Relaxed point defects in BiNbO4 (Pnna)

Each is one defect in a periodic cell, named by the atoms that it adds and removes. Nearby atoms may have rearranged, and its site needn't be the most stable one. Unless it was free, the lattice is the bulk crystal's, which may come from another functional.

V in place of one Nb atom (Bi16Nb15O64V, charge -3, atomic moments summing to 2.7 μB), relaxed in r2SCAN:
96
Lattice="11.4203 0 0 5.7101 0 -10.0313 0 11.728 0" pbc="T T T"
O 6.517 8.085 -10.004
O 12.234 8.069 -9.987
O 10.988 10.524 -9.674
O 14.751 1.116 -9.578
O 16.693 10.542 -9.633
O 9.093 1.052 -9.528
Bi 7.226 0.032 -8.905
Bi 12.811 11.727 -8.94
V 9.317 2.932 -8.782
Nb 15.113 2.93 -8.779
Nb 10.559 8.793 -8.781
Nb 16.279 8.794 -8.782
Bi 7.221 5.84 -8.65
Bi 12.815 5.865 -8.624
O 14.751 4.749 -7.986
O 9.084 4.808 -8.025
O 5.277 7.045 -7.921
O 10.99 7.067 -7.881
O 12.231 9.533 -7.565
O 4.94 2.243 -7.511
O 7.828 2.31 -7.509
O 10.691 2.319 -7.47
O 13.528 2.287 -7.498
O 6.506 9.511 -7.54
O 9.374 9.524 -7.507
O 15.086 9.506 -7.506
O 13.832 7.054 -7.153
O 6.174 4.73 -7.133
O 8.096 7.067 -7.121
O 11.931 4.79 -7.007
Bi 9.979 5.788 -6.403
Bi 4.295 5.865 -6.436
Nb 6.585 2.945 -6.291
Nb 12.123 2.864 -6.34
Nb 7.705 8.829 -6.268
Nb 13.411 8.807 -6.286
Bi 4.306 11.722 -6.158
Bi 9.994 0.009 -6.134
O 11.876 1.122 -5.377
O 6.165 1.171 -5.425
O 8.109 10.609 -5.436
O 13.827 10.573 -5.446
O 4.872 3.659 -5.069
O 3.662 8.113 -5.066
O 10.557 3.621 -4.994
O 7.731 3.707 -4.979
O 6.517 8.136 -4.982
O 9.35 8.133 -5.029
O 12.219 8.137 -5.006
O 13.404 3.652 -4.898
O 3.292 1.142 -4.659
O 9.002 1.167 -4.633
O 5.234 10.588 -4.588
O 10.946 10.573 -4.581
Bi 7.152 0.114 -3.856
Bi 12.875 11.726 -3.877
Nb 3.634 2.945 -3.849
Nb 4.845 8.807 -3.775
Nb 10.556 8.785 -3.757
Nb 9.345 2.918 -3.678
Bi 12.866 5.747 -3.671
Bi 7.165 5.861 -3.648
O 3.294 4.705 -2.901
O 9.004 4.728 -2.878
O 5.237 7.028 -2.935
O 10.948 7.012 -2.929
O 2.021 2.162 -2.552
O 7.698 2.224 -2.627
O 4.842 2.25 -2.529
O 10.578 2.205 -2.451
O 3.638 9.454 -2.493
O 6.504 9.472 -2.509
O 9.37 9.472 -2.456
O 12.217 9.472 -2.527
O 6.163 4.747 -2.138
O 11.875 4.693 -2.104
O 2.394 6.985 -2.085
O 8.112 7.018 -2.078
Bi 4.275 5.865 -1.394
Bi 10.011 5.877 -1.372
Nb 1.995 8.77 -1.261
Nb 0.874 2.919 -1.238
Nb 6.413 3.001 -1.187
Nb 7.701 8.79 -1.247
Bi 4.273 0.072 -1.123
Bi 10.011 11.723 -1.092
O 6.229 1.061 -0.539
O 0.472 1.12 -0.407
O 2.394 10.52 -0.395
O 8.133 10.528 -0.361
O 2.121 3.532 -0.012
O 4.989 3.52 -0.034
O 7.819 3.575 -0.019
O 10.66 3.609 -0.006
O 3.665 8.056 -0.016
O 9.378 8.066 -0.018

V in place of one Nb atom (Bi16Nb15O64V, charge -1, atomic moments summing to 0.9 μB), loosely relaxed in r2SCAN:
96
Lattice="11.4203 0 0 5.7101 0 -10.0313 0 11.728 0" pbc="T T T"
O 7.781 3.617 -10.018
O 13.48 3.644 -10.001
O 6.517 8.14 -10.006
O 9.364 8.104 -10.024
O 12.231 8.119 -9.98
O 9.032 1.194 -9.627
O 14.731 1.16 -9.613
O 10.961 10.58 -9.574
O 16.682 10.589 -9.587
Bi 7.196 0.069 -8.914
Bi 12.85 11.724 -8.887
V 9.419 2.892 -8.773
Nb 15.133 2.935 -8.774
Nb 10.557 8.792 -8.759
Nb 16.285 8.794 -8.776
Bi 7.203 5.797 -8.691
Bi 12.843 5.878 -8.622
O 9.092 4.748 -8.101
O 5.262 7.023 -7.953
O 14.73 4.711 -7.928
O 10.987 7.045 -7.892
O 7.798 2.316 -7.601
O 13.43 2.255 -7.574
O 10.55 2.35 -7.615
O 4.903 2.226 -7.498
O 6.51 9.487 -7.519
O 12.236 9.5 -7.526
O 15.087 9.476 -7.483
O 9.381 9.491 -7.449
O 6.172 4.696 -7.159
O 11.883 4.721 -7.098
O 8.095 7.009 -7.125
O 13.829 7.017 -7.094
Bi 9.955 5.766 -6.464
Bi 4.315 5.87 -6.421
Nb 6.6 2.928 -6.308
Nb 12.25 2.94 -6.264
Nb 7.703 8.771 -6.268
Nb 13.422 8.792 -6.259
Bi 4.304 11.705 -6.146
Bi 9.926 11.697 -6.137
O 6.195 1.141 -5.468
O 11.849 1.128 -5.51
O 8.101 10.547 -5.385
O 13.838 10.562 -5.414
O 4.908 3.628 -5.063
O 10.568 3.553 -5.064
O 13.45 3.616 -5.003
O 7.757 3.653 -5.02
O 3.67 8.09 -5.028
O 6.519 8.082 -4.97
O 9.363 8.074 -5.013
O 12.245 8.111 -4.953
O 3.29 1.165 -4.657
O 9 1.135 -4.579
O 5.251 10.569 -4.588
O 10.948 10.558 -4.637
Bi 7.12 0.03 -3.872
Bi 12.826 0.02 -3.937
Nb 3.728 2.92 -3.784
Nb 10.553 8.789 -3.763
Nb 9.371 2.914 -3.711
Nb 4.854 8.78 -3.741
Bi 7.13 5.878 -3.622
Bi 12.851 5.886 -3.609
O 3.311 4.691 -2.927
O 9.032 4.734 -2.937
O 5.254 7.022 -2.881
O 10.981 7.04 -2.882
O 2.048 2.233 -2.56
O 7.702 2.292 -2.556
O 4.914 2.178 -2.543
O 10.599 2.24 -2.469
O 3.665 9.474 -2.467
O 6.526 9.493 -2.523
O 9.381 9.49 -2.466
O 12.234 9.528 -2.536
O 6.152 4.714 -2.104
O 11.871 4.708 -2.095
O 2.394 7.014 -2.066
O 8.107 7.021 -2.079
Bi 4.281 5.786 -1.352
Bi 9.99 5.861 -1.38
Nb 1.998 8.817 -1.258
Nb 0.892 2.94 -1.25
Nb 6.49 2.965 -1.168
Nb 7.71 8.8 -1.24
Bi 4.296 0.044 -1.087
Bi 10.007 11.721 -1.096
O 6.205 1.125 -0.419
O 0.465 1.163 -0.414
O 2.411 10.58 -0.397
O 8.124 10.562 -0.383
O 4.863 3.562 -0.108
O 10.622 3.621 -0.016
O 9.379 8.097 -0.026

V in place of one Nb atom (Bi16Nb15O64V, charge +1, atomic moments summing to 0.9 μB), loosely relaxed in r2SCAN:
96
Lattice="11.4203 0 0 5.7101 0 -10.0313 0 11.728 0" pbc="T T T"
O 13.564 3.63 -10.013
O 6.497 8.111 -10.003
O 12.217 8.133 -9.998
O 14.761 1.17 -9.637
O 10.958 10.58 -9.574
O 16.671 10.572 -9.626
O 8.966 1.15 -9.537
O 10.821 3.305 -9.372
Bi 7.107 0.019 -8.902
Bi 12.867 11.716 -8.904
Nb 15.195 2.931 -8.777
Nb 10.524 8.796 -8.776
Nb 16.255 8.8 -8.777
V 9.007 2.926 -8.732
Bi 7.091 5.866 -8.655
Bi 12.866 5.887 -8.653
O 10.843 2.508 -8.128
O 8.953 4.731 -8.04
O 14.772 4.708 -7.952
O 10.957 7.017 -7.967
O 5.248 7.046 -7.9
O 13.568 2.251 -7.563
O 5.011 2.209 -7.541
O 6.487 9.508 -7.515
O 9.355 9.5 -7.467
O 12.203 9.472 -7.531
O 15.065 9.501 -7.493
O 7.907 2.289 -7.447
O 8.092 7.044 -7.177
O 6.171 4.703 -7.083
O 11.932 4.776 -7.071
O 13.83 7.031 -7.108
Bi 9.952 5.796 -6.491
Bi 4.263 5.894 -6.392
Nb 12.343 2.98 -6.329
Nb 7.646 8.739 -6.252
Nb 13.411 8.809 -6.273
Nb 6.5 2.96 -6.171
Bi 9.863 11.641 -6.178
Bi 4.294 11.721 -6.124
O 11.835 1.164 -5.662
O 6.201 1.133 -5.426
O 8.084 10.521 -5.386
O 13.831 10.582 -5.43
O 10.549 3.499 -5.217
O 9.346 8.08 -5.052
O 4.935 3.576 -5.003
O 7.749 3.612 -4.953
O 13.484 3.626 -5.022
O 6.487 8.002 -4.969
O 3.661 8.074 -5.02
O 12.251 8.122 -4.946
O 10.934 10.552 -4.71
O 9.011 1.1 -4.552
O 3.338 1.17 -4.586
O 5.258 10.541 -4.604
Bi 12.774 0.067 -4.015
Bi 7.123 11.674 -3.854
Nb 9.433 2.905 -3.819
Nb 10.532 8.789 -3.797
Nb 3.684 2.941 -3.68
Bi 12.828 5.927 -3.673
Nb 4.823 8.796 -3.727
Bi 7.052 5.81 -3.495
O 9.046 4.691 -2.956
O 3.306 4.761 -2.976
O 10.97 7.046 -2.914
O 5.218 7.04 -2.795
O 2.015 2.255 -2.622
O 6.528 9.474 -2.558
O 7.765 2.264 -2.528
O 10.656 2.259 -2.536
O 3.627 9.495 -2.472
O 9.363 9.493 -2.502
O 12.182 9.589 -2.527
O 4.831 2.354 -2.318
O 11.896 4.716 -2.126
O 8.106 6.998 -2.074
O 2.356 7.057 -2.114
O 6.101 4.694 -1.857
Bi 10 5.849 -1.41
Nb 0.843 2.939 -1.296
Bi 4.14 5.941 -1.334
Nb 1.936 8.855 -1.268
Nb 6.636 2.885 -1.199
Nb 7.703 8.793 -1.248
Bi 9.998 11.707 -1.135
Bi 4.243 0.058 -1.025
O 6.23 1.087 -0.467
O 0.472 1.164 -0.456
O 8.128 10.561 -0.41
O 2.392 10.545 -0.34
O 2.217 3.577 -0.107
O 10.714 3.639 -0.021
O 3.65 8.081 -0.047
O 9.361 8.09 -0.021

V in place of one Nb atom (Bi16Nb15O64V, charge +3, atomic moments summing to 0.8 μB), loosely relaxed in r2SCAN:
96
Lattice="11.4203 0 0 5.7101 0 -10.0313 0 11.728 0" pbc="T T T"
O 7.716 3.571 -10.015
O 13.555 3.648 -10.019
O 6.536 8.099 -9.963
O 12.238 8.133 -9.988
O 10.723 3.485 -9.778
O 14.775 1.148 -9.618
O 16.675 10.554 -9.622
O 9.009 1.253 -9.462
O 10.974 10.607 -9.53
Bi 7.046 11.679 -8.871
Bi 12.916 11.723 -8.886
V 8.717 2.95 -8.764
Nb 15.126 2.928 -8.763
Nb 10.574 8.79 -8.763
Nb 16.243 8.789 -8.772
Bi 7.042 5.925 -8.665
O 10.704 2.796 -8.622
Bi 12.892 5.875 -8.644
O 8.988 4.604 -8.037
O 10.972 6.978 -7.969
O 14.756 4.701 -7.912
O 5.255 7.035 -7.898
O 13.463 2.247 -7.612
O 7.717 2.315 -7.553
O 4.914 2.244 -7.458
O 6.518 9.504 -7.535
O 12.22 9.459 -7.496
O 15.071 9.479 -7.48
O 9.399 9.465 -7.438
O 8.121 7 -7.173
O 6.166 4.72 -7.083
O 11.893 4.658 -7.146
O 13.818 7.006 -7.062
Bi 9.967 5.786 -6.501
Bi 4.245 5.917 -6.355
Nb 7.676 8.73 -6.265
Nb 12.423 2.985 -6.211
Nb 13.421 8.8 -6.233
Bi 9.925 11.567 -6.177
Bi 4.283 0.002 -6.097
Nb 6.314 3.016 -6.106
O 11.89 1.168 -5.617
O 6.214 1.138 -5.439
O 8.127 10.503 -5.409
O 13.856 10.566 -5.389
O 10.587 3.465 -5.27
O 7.782 3.585 -5.027
O 13.571 3.695 -4.985
O 6.507 8.026 -4.982
O 9.363 8.034 -5.025
O 3.676 8.066 -5.007
O 4.935 3.648 -4.919
O 12.261 8.112 -4.906
O 10.969 10.536 -4.673
O 9.036 1.094 -4.623
O 3.334 1.207 -4.571
O 5.278 10.548 -4.604
Bi 12.787 0.022 -3.977
Nb 9.367 2.917 -3.94
Bi 7.152 11.67 -3.889
Nb 10.543 8.762 -3.778
Nb 4.832 8.82 -3.719
Nb 3.663 2.917 -3.559
Bi 7.074 5.856 -3.558
Bi 12.859 5.952 -3.593
O 9.079 4.677 -3.011
O 3.323 4.735 -2.874
O 10.994 7.05 -2.862
O 5.256 7.044 -2.829
O 7.839 2.201 -2.575
O 10.648 2.232 -2.589
O 2.063 2.266 -2.514
O 3.646 9.53 -2.457
O 6.532 9.478 -2.548
O 9.38 9.5 -2.482
O 12.206 9.581 -2.486
O 4.915 2.291 -2.336
O 11.906 4.714 -2.081
O 8.119 7.003 -2.098
O 2.412 7.073 -2.061
O 6.157 4.671 -1.958
Nb 12.047 2.859 -1.384
Bi 9.968 5.829 -1.413
Nb 6.71 2.891 -1.279
Bi 4.224 5.974 -1.32
Nb 7.712 8.785 -1.259
Nb 1.97 8.866 -1.23
Bi 9.973 11.658 -1.147
Bi 4.277 0.069 -0.978
O 0.478 1.128 -0.444
O 6.249 1.151 -0.409
O 8.142 10.555 -0.41
O 2.423 10.58 -0.302
O 10.642 3.594 -0.031
O 3.689 8.114 -0.032
O 9.373 8.071 -0.021

V in place of one Nb atom (Bi32Nb31O128V), relaxed in r2SCAN:
192
Lattice="11.4203 0 10.0313 -11.4203 0 10.0313 0 -11.728 10.0313" pbc="T T T"
Bi 4.228 -0.018 3.878
O -3.316 -1.158 4.607
O 2.391 -1.164 4.621
O -2.057 -3.627 4.989
O 0.799 -3.631 5.05
O -0.463 -1.157 5.424
Bi -4.296 -0.01 6.131
Nb -0.871 -2.932 6.269
Bi 1.412 -5.867 6.396
O -0.461 -4.704 7.117
O -4.908 -2.235 7.492
O 0.799 -2.229 7.491
O 3.656 -2.227 7.543
O -2.057 -2.238 7.551
O 0.453 -7.017 7.942
O -3.318 -4.707 7.935
O 2.389 -4.701 7.921
Bi -1.438 -5.868 8.64
Nb 0.889 -8.783 8.796
Nb -3.726 -2.93 8.775
Nb 1.983 -2.925 8.774
Bi -1.427 -0.005 8.914
Bi 10.003 0 8.919
O 0.454 -10.556 9.628
O -3.31 -1.16 9.623
O 2.399 -1.16 9.623
O 8.11 -1.153 9.616
O -9.019 -1.119 9.654
O -0.799 -8.097 10.007
O -7.76 -3.607 10.013
O -2.055 -3.632 10.001
O 0.799 -3.628 10.045
O 3.664 -3.63 9.983
O 2.067 -8.125 10.065
O -4.912 -3.613 10.065
O 6.519 -3.617 10.05
O -0.457 -1.162 10.447
O 5.252 -1.158 10.439
O -6.175 -1.137 10.472
Bi -4.272 -0.016 11.166
Bi 1.42 -0.004 11.152
Nb -1.99 -8.796 11.284
V 3.737 -8.794 11.284
Nb -6.572 -2.923 11.296
Nb -0.867 -2.947 11.286
Nb 4.848 -2.941 11.273
Bi -4.286 -5.864 11.425
Bi 1.438 -5.929 11.393
Bi 7.149 -5.846 11.402
O 3.316 -7.102 12.055
O -2.406 -7.026 12.13
O -6.166 -4.703 12.134
O -0.454 -4.723 12.108
O 5.247 -4.725 12.101
O -3.66 -9.49 12.514
O 2.066 -9.462 12.496
O 4.801 -9.373 12.479
O 0.811 -2.257 12.503
O -10.622 -2.232 12.527
O -4.901 -2.243 12.522
O 6.508 -2.246 12.507
O -0.799 -9.498 12.557
O -2.051 -2.252 12.572
O 3.661 -2.259 12.559
O -7.757 -2.236 12.59
O 9.365 -2.234 12.571
O -5.263 -7.026 12.948
O 0.452 -7.036 12.936
O 6.171 -7.019 12.925
O 2.399 -4.746 12.919
O 8.108 -4.705 12.95
O -9.023 -4.705 12.95
O -3.311 -4.712 12.957
Bi 4.261 -5.936 13.601
Bi -7.142 -5.869 13.655
Bi -1.418 -5.865 13.65
Nb -4.85 -8.799 13.795
Nb 0.889 -8.807 13.77
Nb 6.572 -8.776 13.787
Nb 2 -2.963 13.776
Nb -9.437 -2.938 13.795
Nb -3.721 -2.943 13.805
Nb 7.694 -2.932 13.793
Bi -1.437 -11.725 13.927
Bi -1.432 -0.005 13.929
Bi 4.278 -0.009 13.919
O -5.263 -10.574 14.633
O 0.455 -10.576 14.62
O 6.129 -10.573 14.558
O -3.313 -1.163 14.641
O 2.401 -1.175 14.621
O -6.517 -8.103 15.028
O -0.806 -8.098 15.018
O 4.898 -8.119 14.995
O 7.758 -8.098 15.049
O -7.764 -3.64 15.03
O -2.048 -3.628 15.022
O 3.655 -3.647 15.021
O -3.669 -8.107 15.083
O 2.053 -8.092 15.07
O -4.907 -3.645 15.09
O 0.807 -3.633 15.067
O 6.513 -3.624 15.08
O -6.186 -1.165 15.418
O 5.253 -1.166 15.446
O -2.411 -10.567 15.462
O 3.295 -10.575 15.46
O -0.453 -1.159 15.456
Bi 1.41 -11.722 16.171
Bi 1.436 -0.011 16.157
Nb -7.711 -8.797 16.303
Nb -1.985 -8.791 16.291
Nb 3.709 -8.795 16.295
Nb 9.435 -8.801 16.308
Nb -6.578 -2.933 16.3
Nb -0.86 -2.932 16.3
Nb 4.831 -2.932 16.3
Bi 1.436 -5.85 16.443
Bi 7.125 -5.851 16.438
Bi -4.317 -5.884 16.474
O -8.123 -7.016 17.136
O 3.314 -7.017 17.145
O 9.011 -7.022 17.133
O -0.452 -4.702 17.148
O -2.42 -7.028 17.155
O -6.184 -4.698 17.185
O 5.255 -4.696 17.158
O -9.367 -9.497 17.524
O -3.662 -9.491 17.548
O 2.046 -9.483 17.525
O 7.751 -9.482 17.513
O -4.907 -2.215 17.513
O 0.806 -2.227 17.536
O -6.522 -9.477 17.6
O -0.806 -9.495 17.577
O 4.903 -9.491 17.568
O 10.614 -9.497 17.578
O -2.049 -2.238 17.581
O 3.654 -2.219 17.582
O -5.294 -7.021 18.036
O 0.448 -7.02 17.964
O 6.155 -7.019 17.963
O -3.315 -4.703 17.963
O 2.4 -4.69 17.983
Bi -1.433 -5.86 18.671
Bi 4.277 -5.856 18.681
Bi -7.193 -5.848 18.691
Nb -4.848 -8.815 18.813
Nb 0.854 -8.794 18.808
Nb 6.57 -8.791 18.804
Nb -3.721 -2.92 18.795
Nb 1.999 -2.899 18.823
Bi 4.279 -11.724 18.944
Bi -7.158 -11.657 18.999
O 6.159 -10.567 19.647
O -5.247 -10.575 19.671
O 0.449 -10.57 19.654
O -0.825 -8.105 20.027
O 4.898 -8.106 20.03
O -2.051 -3.614 20.031
O -6.618 -8.221 20.116
O -3.696 -8.093 20.111
O 2.038 -8.099 20.091
O 7.76 -8.098 20.082
O 0.812 -3.603 20.1
O -2.408 -10.57 20.467
O 3.301 -10.57 20.472
O 9.012 -10.563 20.465
O -8.107 -10.488 20.541
O -0.456 -1.139 20.496
Bi -9.981 -11.656 21.206
Bi 7.133 -11.726 21.174
Nb -2.007 -8.796 21.316
Nb 3.713 -8.796 21.315
Nb -0.867 -2.916 21.314
Bi 1.421 -5.857 21.448
O -2.406 -7.02 22.16
O 3.303 -7.02 22.155
O -0.456 -4.7 22.156
O -3.695 -9.495 22.516
O 2.039 -9.49 22.537
O -0.824 -9.49 22.6
O 4.898 -9.49 22.598
O 0.447 -7.024 22.972
Bi -1.428 -5.859 23.686
Nb 0.855 -8.796 23.822
O 0.45 -10.573 24.663
O -0.807 -8.1 25.05
O 2.047 -8.105 25.101
O -2.422 -10.562 25.471
O 3.313 -10.572 25.481
Bi -4.318 -11.706 26.157
